Relaxed structures from a DFT study of interstitial Cl in amorphous InGaZnO4 (cooled at 3 K/ps)

They can include metastable forms and reference structures, such as a clean host or a free molecule. Learned potentials proposed many of the starting structures, and made any amorphous part.

A periodic cell (ClGa24In24O96Zn24, charge -1), relaxed in r2SCAN:
169
Lattice="12.7568 0 0 0 12.7568 0 0 0 12.7568" pbc="T T T"
Zn 2.544 10.717 0.078
O 9.594 1.192 0.239
O 12.366 8.315 0.157
O 4.758 10.402 0.329
O 2.494 8.655 0.355
Ga 8.545 9.057 0.416
O 9.828 10.532 0.45
O 4.871 3.957 0.45
O 5.177 7.371 0.53
O 1.636 5.434 0.598
O 9.507 7.48 0.645
O 5.136 0.785 0.736
Zn 12.526 4.763 0.907
Ga 4.217 8.777 1.061
In 11.875 10.209 1.179
O 11.808 3.006 1.299
Zn 5.339 5.662 1.31
In 6.2 11.685 1.278
Ga 8.372 4.402 1.367
O 2.513 2.415 1.473
Zn 5.767 2.537 1.463
In 1.131 7.447 1.471
Zn 12.566 1.06 1.608
O 2.369 11.822 1.742
O 7.624 9.71 1.903
Zn 8.934 1.293 2.031
O 7.619 2.783 1.983
Zn 2.556 4.349 2.01
O 7.135 5.577 1.972
O 11.608 12.126 2.149
O 12.197 6.21 2.188
O 7.827 12.5 2.397
In 3.523 0.782 2.466
O 9.789 4.79 2.481
O 0.52 9.28 2.598
In 10.238 6.917 2.653
In 9.242 10.951 2.656
O 10.614 9.277 2.782
O 4.147 5.267 2.913
O 3.749 9.046 2.883
O 4.989 12.096 3.018
O 4.913 2.276 3.206
In 11.13 3.308 3.301
O 2.051 6.852 3.26
In 1.946 10.587 3.344
O 12.585 1.475 3.541
O 1.326 3.935 3.546
Ga 3.882 7.189 3.641
O 8.542 7.274 3.75
O 5.764 7.453 3.669
O 9.6 1.981 3.795
Ga 7.073 6.134 3.794
Zn 7.325 8.842 3.881
Ga 4.762 3.882 4.005
Zn 4.758 10.357 3.971
Zn 6.608 12.567 4.027
Zn 7.812 2.856 4.059
Ga 11.974 9.31 4.068
Ga 11.749 12.508 4.066
In 0.498 5.765 4.248
O 2.547 0.957 4.444
O 6.554 4.334 4.415
O 6.582 10.614 4.446
O 9.975 11.834 4.359
Ga 1.281 2.341 4.464
O 11.965 7.433 4.531
O 0.107 11.01 4.532
O 11.638 4.511 4.881
O 7.384 1.197 5.093
O 3.123 10.691 5.082
O 3.609 3.906 5.45
O 3.643 7.176 5.488
In 9.384 0.64 5.702
O 11.462 0.577 5.807
O 11.077 9.46 5.771
O 8.038 9.095 5.895
O 6.97 6.374 5.978
Zn 10.29 4.774 6.179
Ga 3.112 5.554 6.186
Ga 11.192 7.656 6.184
In 2.994 12.543 6.201
O 0.884 2.543 6.281
O 8.671 3.594 6.324
Zn 6.889 4.495 6.433
O 1.29 5.69 6.427
O 9.733 6.596 6.373
O 5.209 12.329 6.498
Zn 6.271 1.239 6.625
In 6.596 10.534 6.593
Zn 5.356 7.193 6.708
O 1.094 8.929 6.651
Zn 9.53 10.23 6.727
Ga 8.219 7.517 6.83
O 5.178 9.078 6.793
In 3.133 9.186 6.761
In 12.656 10.597 6.847
O 8.303 11.865 6.844
Ga 12.727 1.088 7.009
O 1.058 12.342 7.009
Zn 3.858 2.854 7.089
O 5.86 3.054 7.26
Zn 0.702 4.065 7.523
O 4.433 5.598 7.488
O 3.429 1.134 7.941
O 11.8 7.471 7.872
O 10.904 11.162 7.853
O 9.748 1.344 7.973
Ga 9.259 3.143 8.03
O 10.767 4.186 8.084
O 3.228 11.011 8.081
In 0.997 7.169 8.167
O 9.057 8.694 8.197
O 2.609 3.729 8.392
O 2.953 7.771 8.357
O 6.55 0.958 8.65
In 4.878 12.298 8.643
O 12.598 1.68 8.738
Cl 7.062 6.724 8.86
In 8.284 12.46 8.861
O 6.668 10.859 8.961
Ga 6.401 2.757 9.12
Ga 3.838 4.996 9.089
O 0.324 5.139 9.149
Zn 10.361 7.62 9.091
O 0.273 10.352 9.275
O 8.048 3.568 9.359
Ga 1.972 11.139 9.399
In 2.05 1.97 9.535
Ga 10.908 1.347 9.615
Ga 11.086 10.688 9.608
Zn 8.092 9.383 9.703
O 5.076 3.844 9.8
Ga 11.399 4.642 9.839
O 9.257 10.955 10.088
O 10.048 6.046 10.233
O 1.636 12.743 10.211
O 9.059 0.913 10.41
O 1.173 7.402 10.431
In 3.261 8.027 10.416
O 11.098 8.908 10.507
O 10.945 2.958 10.578
O 3.406 5.854 10.629
O 5.174 8.606 10.604
O 11.405 12.451 10.601
Zn 8.393 5.071 10.698
O 4.771 12.206 10.693
O 2.493 10.053 10.844
O 1.331 3.268 11.142
In 0.442 9.185 11.136
In 1.375 5.354 11.168
In 5.871 10.455 11.158
O 3.445 1.842 11.281
O 6.366 2.273 11.28
Ga 0.292 12.532 11.445
Ga 5.563 4.079 11.558
O 6.738 5.488 11.581
Zn 6.246 7.344 11.624
O 7.633 8.862 11.573
Ga 5 0.98 11.677
Zn 8.282 2.192 11.661
O 12.019 5.328 11.79
In 10.917 7.118 11.937
In 9.284 12.133 11.912
O 7.207 11.748 12.186
O 8.938 3.946 12.396
O 0.389 10.936 12.382
Ga 2.082 2.25 12.48
Zn 10.703 2.87 12.489
O 0.637 1.048 12.666

A periodic cell (ClGa24In24O96Zn24, charge -1), relaxed in HSE06:
169
Lattice="12.7568 0 0 0 12.7568 0 0 0 12.7568" pbc="T T T"
Zn 2.53 10.708 0.107
O 9.583 1.177 0.23
O 12.376 8.322 0.156
O 4.769 10.402 0.344
O 4.891 3.968 0.431
O 2.489 8.67 0.395
Ga 8.555 9.066 0.41
O 9.838 10.539 0.443
O 5.169 7.377 0.535
O 1.619 5.447 0.603
O 9.525 7.492 0.62
O 5.133 0.788 0.723
Zn 12.505 4.784 0.91
Ga 4.218 8.781 1.074
In 11.883 10.207 1.18
O 11.8 3.014 1.303
Zn 5.337 5.668 1.314
In 6.188 11.711 1.268
Ga 8.362 4.385 1.36
O 2.526 2.412 1.468
Zn 5.745 2.541 1.461
In 1.128 7.453 1.484
Zn 12.562 1.065 1.605
O 2.381 11.824 1.778
O 7.66 9.692 1.917
Zn 8.916 1.285 2.023
O 7.607 2.774 1.98
Zn 2.539 4.354 2.016
O 7.136 5.564 1.967
O 11.626 12.118 2.143
O 12.182 6.233 2.197
O 9.793 4.787 2.441
O 7.829 12.476 2.383
In 3.521 0.789 2.489
In 10.214 6.908 2.615
O 0.522 9.287 2.6
In 9.253 10.941 2.637
O 10.622 9.274 2.771
O 4.144 5.267 2.912
O 3.756 9.042 2.895
O 5 12.113 3.011
O 4.9 2.29 3.205
In 11.111 3.311 3.293
O 2.049 6.841 3.258
In 1.932 10.588 3.357
O 12.577 1.476 3.543
O 1.323 3.939 3.559
Ga 3.88 7.19 3.647
O 8.549 7.251 3.744
O 5.766 7.438 3.66
O 9.597 1.984 3.781
Ga 7.071 6.125 3.787
Zn 7.319 8.827 3.879
Ga 4.758 3.891 4.008
Zn 4.742 10.381 3.97
Zn 6.635 12.539 4.023
Zn 7.799 2.837 4.051
Ga 11.97 9.303 4.062
Ga 11.747 12.507 4.054
In 0.491 5.766 4.244
O 9.97 11.848 4.323
O 6.555 4.331 4.41
O 2.549 0.975 4.459
Ga 1.265 2.342 4.467
O 6.568 10.601 4.457
O 0.095 11.007 4.526
O 12.01 7.448 4.558
O 11.62 4.524 4.852
O 7.398 1.178 5.098
O 3.108 10.709 5.083
O 3.62 3.924 5.457
O 3.647 7.176 5.488
In 9.384 0.614 5.692
O 11.449 0.567 5.803
O 11.075 9.462 5.765
O 8.029 9.091 5.904
O 6.964 6.376 5.98
Zn 10.294 4.777 6.184
Ga 3.112 5.565 6.189
Ga 11.202 7.665 6.186
In 2.987 12.551 6.208
O 0.853 2.549 6.276
O 8.678 3.598 6.335
Zn 6.901 4.492 6.425
O 1.295 5.695 6.434
O 9.746 6.605 6.376
O 5.206 12.32 6.509
Zn 6.279 1.225 6.628
In 6.595 10.526 6.593
Zn 5.352 7.196 6.731
O 1.104 8.961 6.681
Ga 8.223 7.511 6.823
O 5.168 9.088 6.801
In 3.134 9.209 6.773
Zn 9.531 10.208 6.752
In 12.655 10.608 6.826
O 8.311 11.855 6.852
Ga 12.715 1.088 7.004
O 1.047 12.348 6.981
Zn 3.859 2.86 7.092
O 5.861 3.046 7.254
Zn 0.717 4.073 7.529
O 4.406 5.605 7.509
O 3.429 1.128 7.935
O 11.817 7.467 7.865
O 10.926 11.138 7.856
O 9.753 1.342 7.981
Ga 9.266 3.136 8.03
O 10.768 4.18 8.087
O 3.221 11.024 8.095
In 1.002 7.176 8.171
O 9.061 8.685 8.2
O 2.606 3.708 8.404
O 2.943 7.791 8.351
O 6.552 0.955 8.648
In 4.879 12.296 8.639
O 12.6 1.664 8.736
Cl 7.057 6.742 8.84
In 8.279 12.457 8.86
O 6.674 10.862 8.961
Ga 6.399 2.756 9.107
Ga 3.828 4.976 9.1
Zn 10.378 7.619 9.083
O 0.324 5.145 9.16
O 8.046 3.561 9.35
O 0.275 10.364 9.315
Ga 1.977 11.132 9.421
In 2.049 1.96 9.542
Ga 10.912 1.343 9.615
Ga 11.1 10.691 9.614
Zn 8.089 9.395 9.697
O 5.079 3.838 9.8
Ga 11.401 4.64 9.838
O 9.269 10.96 10.082
O 10.059 6.045 10.234
O 1.633 12.741 10.213
O 9.057 0.895 10.404
O 1.182 7.41 10.432
In 3.266 8.026 10.392
O 11.109 8.901 10.51
O 10.947 2.954 10.577
O 3.383 5.861 10.613
O 5.164 8.616 10.617
O 11.409 12.456 10.604
Zn 8.405 5.066 10.692
O 4.796 12.209 10.682
O 2.498 10.039 10.854
O 1.354 3.277 11.144
In 0.453 9.184 11.143
In 1.37 5.36 11.174
In 5.863 10.455 11.169
O 3.433 1.821 11.277
O 6.361 2.269 11.273
Ga 0.293 12.528 11.447
Ga 5.591 4.08 11.549
Zn 8.277 2.178 11.645
O 6.744 5.499 11.552
Zn 6.246 7.356 11.638
O 7.632 8.873 11.577
Ga 4.994 0.983 11.668
O 12.019 5.344 11.791
In 10.934 7.133 11.922
In 9.275 12.125 11.905
O 7.211 11.725 12.196
O 8.92 3.928 12.391
O 0.396 10.937 12.388
Ga 2.083 2.245 12.48
Zn 10.69 2.859 12.492
O 0.639 1.047 12.663
